Relaxed structures from a DFT study of interstitial C next to interstitial H in C (Fd-3m)

They can include metastable forms, forms that only their symmetry keeps from distorting, and reference structures, such as a clean host or a free molecule. Many lattices were held, and may come from another functional. Learned potentials proposed many of the starting structures, and made any amorphous part.

A supercell with the defect (217 C and 1 H atoms, net moment 1 μB), relaxed in HSE06:
218
Lattice="0 0 10.6793 0 -10.6793 0 10.6793 0 0" pbc="T T T"
C 4.004 -10.251 0.433
C 0.441 -10.234 0.443
C 2.224 -8.46 0.444
C 5.787 -8.457 0.445
C 9.341 -8.451 0.448
C 0.447 -6.676 0.444
C 4.008 -6.677 0.448
C 7.567 -6.663 0.436
C 2.224 -4.897 0.444
C 5.788 -4.867 0.418
C 9.349 -4.894 0.441
C 0.445 -3.115 0.443
C 4 -3.115 0.434
C 7.57 -3.115 0.434
C 5.783 -1.362 0.419
C 2.22 -1.337 0.44
C 9.346 -1.333 0.443
C 7.562 -10.232 0.452
C 3.108 -9.364 1.328
C 6.656 -9.35 1.35
C 10.23 -9.343 1.336
C 1.337 -7.567 1.336
C 4.916 -7.562 1.328
C 8.451 -7.558 1.34
C 3.117 -5.784 1.337
C 10.239 -5.784 1.332
C 6.686 -5.723 1.287
C 1.333 -4.008 1.332
C 4.892 -3.993 1.32
C 8.466 -3.994 1.326
C 3.105 -2.236 1.325
C 6.679 -2.237 1.321
C 10.236 -2.223 1.332
C 4.891 -0.504 1.29
C 1.328 -0.449 1.33
C 8.454 -0.448 1.335
C 2.214 -10.251 2.223
C 5.777 -10.347 2.167
C 9.338 -10.232 2.227
C 0.444 -8.455 2.225
C 4.009 -8.51 2.229
C 2.228 -6.677 2.228
C 9.351 -6.665 2.226
C 5.823 -6.561 2.16
C 0.447 -4.895 2.223
C 3.996 -4.867 2.216
C 7.581 -4.866 2.213
C 2.214 -3.115 2.22
C 5.786 -3.115 2.215
C 9.355 -3.115 2.22
C 3.991 -1.366 2.211
C 7.576 -1.363 2.215
C 0.44 -1.335 2.222
C 7.544 -8.43 2.255
C 4.84 -9.614 3.06
C 1.333 -9.348 3.114
C 8.444 -9.348 3.132
C 3.108 -7.562 3.136
C 10.234 -7.564 3.115
C 6.762 -7.332 3.071
C 1.332 -5.782 3.116
C 4.885 -5.716 3.104
C 8.496 -5.733 3.115
C 3.101 -3.993 3.112
C 6.682 -3.99 3.11
C 10.247 -3.997 3.114
C 1.32 -2.234 3.114
C 4.889 -2.24 3.109
C 8.469 -2.236 3.111
C 3.071 -0.504 3.111
C 6.691 -0.507 3.1
C 10.234 -0.446 3.115
H 4.954 -7.725 3.173
C 5.668 -7.795 3.888
C 3.947 -10.348 3.996
C 7.614 -10.324 4.012
C 0.444 -10.235 4.005
C 5.777 -9.102 3.998
C 2.225 -8.458 4.006
C 9.34 -8.454 4.006
C 0.445 -6.675 4.006
C 3.94 -6.561 4.042
C 7.626 -6.579 4.004
C 2.198 -4.867 4.008
C 5.788 -4.86 4.008
C 9.368 -4.87 4.004
C 0.443 -3.114 4.005
C 3.996 -3.115 4.005
C 7.575 -3.114 4.005
C 2.199 -1.362 4.003
C 5.785 -1.369 4.005
C 9.365 -1.356 4.006
C 6.721 -9.545 4.941
C 3.13 -9.35 4.875
C 10.233 -9.345 4.895
C 1.334 -7.564 4.897
C 8.447 -7.558 4.882
C 10.236 -5.783 4.895
C 3.067 -5.723 4.906
C 6.693 -5.729 4.912
C 1.32 -3.995 4.896
C 4.89 -3.99 4.902
C 8.469 -3.993 4.899
C 3.101 -2.237 4.899
C 6.68 -2.239 4.9
C 10.245 -2.23 4.895
C 4.88 -0.507 4.911
C 8.489 -0.492 4.896
C 1.333 -0.446 4.893
C 4.851 -7.332 4.982
C 5.792 -10.325 5.834
C 2.233 -10.232 5.781
C 9.348 -10.243 5.783
C 0.445 -8.454 5.785
C 7.537 -8.471 5.757
C 4.035 -8.43 5.763
C 2.216 -6.663 5.787
C 9.341 -6.676 5.785
C 5.785 -6.579 5.846
C 0.442 -4.895 5.788
C 3.993 -4.866 5.8
C 7.576 -4.868 5.796
C 2.214 -3.115 5.79
C 5.785 -3.114 5.795
C 9.354 -3.113 5.789
C 3.995 -1.363 5.796
C 7.575 -1.358 5.795
C 0.447 -1.333 5.787
C 1.339 -9.343 6.672
C 4.913 -9.348 6.663
C 8.446 -9.348 6.666
C 3.12 -7.558 6.67
C 6.662 -7.558 6.667
C 10.232 -7.565 6.674
C 1.329 -5.784 6.68
C 8.456 -5.781 6.676
C 4.895 -5.733 6.716
C 3.106 -3.994 6.685
C 6.679 -3.993 6.688
C 10.236 -4.006 6.677
C 1.333 -2.222 6.677
C 4.891 -2.237 6.688
C 8.463 -2.232 6.682
C 6.677 -0.492 6.709
C 3.116 -0.448 6.674
C 10.237 -0.444 6.677
C 0.447 -10.233 7.564
C 4.008 -10.232 7.558
C 7.563 -10.243 7.568
C 2.229 -8.451 7.561
C 5.786 -8.454 7.56
C 9.34 -8.457 7.559
C 0.443 -6.675 7.566
C 4.006 -6.665 7.571
C 7.565 -6.676 7.561
C 2.221 -4.894 7.569
C 5.784 -4.87 7.588
C 9.347 -4.895 7.567
C 0.445 -3.114 7.566
C 4 -3.115 7.575
C 7.57 -3.113 7.574
C 5.786 -1.356 7.585
C 2.223 -1.333 7.565
C 9.347 -1.334 7.567
C 3.117 -9.343 8.45
C 6.676 -9.345 8.453
C 10.232 -9.344 8.452
C 1.335 -7.565 8.454
C 4.895 -7.564 8.454
C 8.454 -7.565 8.452
C 3.112 -5.784 8.459
C 6.675 -5.783 8.456
C 10.235 -5.786 8.455
C 1.333 -4.005 8.456
C 4.894 -3.997 8.466
C 8.458 -4.006 8.456
C 3.112 -2.223 8.455
C 6.676 -2.23 8.465
C 10.236 -2.224 8.455
C 1.334 -0.444 8.453
C 4.895 -0.446 8.454
C 8.457 -0.444 8.457
C 2.224 -10.234 9.34
C 5.785 -10.235 9.343
C 9.344 -10.233 9.346
C 0.443 -8.455 9.342
C 4.005 -8.455 9.343
C 7.566 -8.454 9.344
C 2.225 -6.676 9.346
C 5.786 -6.675 9.344
C 9.346 -6.675 9.342
C 0.446 -4.895 9.345
C 4.003 -4.895 9.346
C 7.568 -4.895 9.341
C 2.223 -3.115 9.344
C 5.785 -3.114 9.342
C 9.347 -3.114 9.344
C 0.445 -1.334 9.344
C 4.002 -1.335 9.339
C 7.567 -1.333 9.346
C 1.333 -9.345 10.232
C 4.894 -9.348 10.232
C 8.452 -9.343 10.238
C 3.116 -7.567 10.236
C 6.678 -7.564 10.233
C 10.234 -7.565 10.234
C 1.335 -5.787 10.234
C 4.897 -5.782 10.231
C 8.46 -5.784 10.229
C 3.112 -4.008 10.232
C 6.676 -3.995 10.219
C 10.236 -4.005 10.233
C 1.333 -2.226 10.232
C 4.894 -2.234 10.219
C 8.457 -2.222 10.232
C 3.111 -0.449 10.227
C 6.674 -0.446 10.232
C 10.234 -0.444 10.233
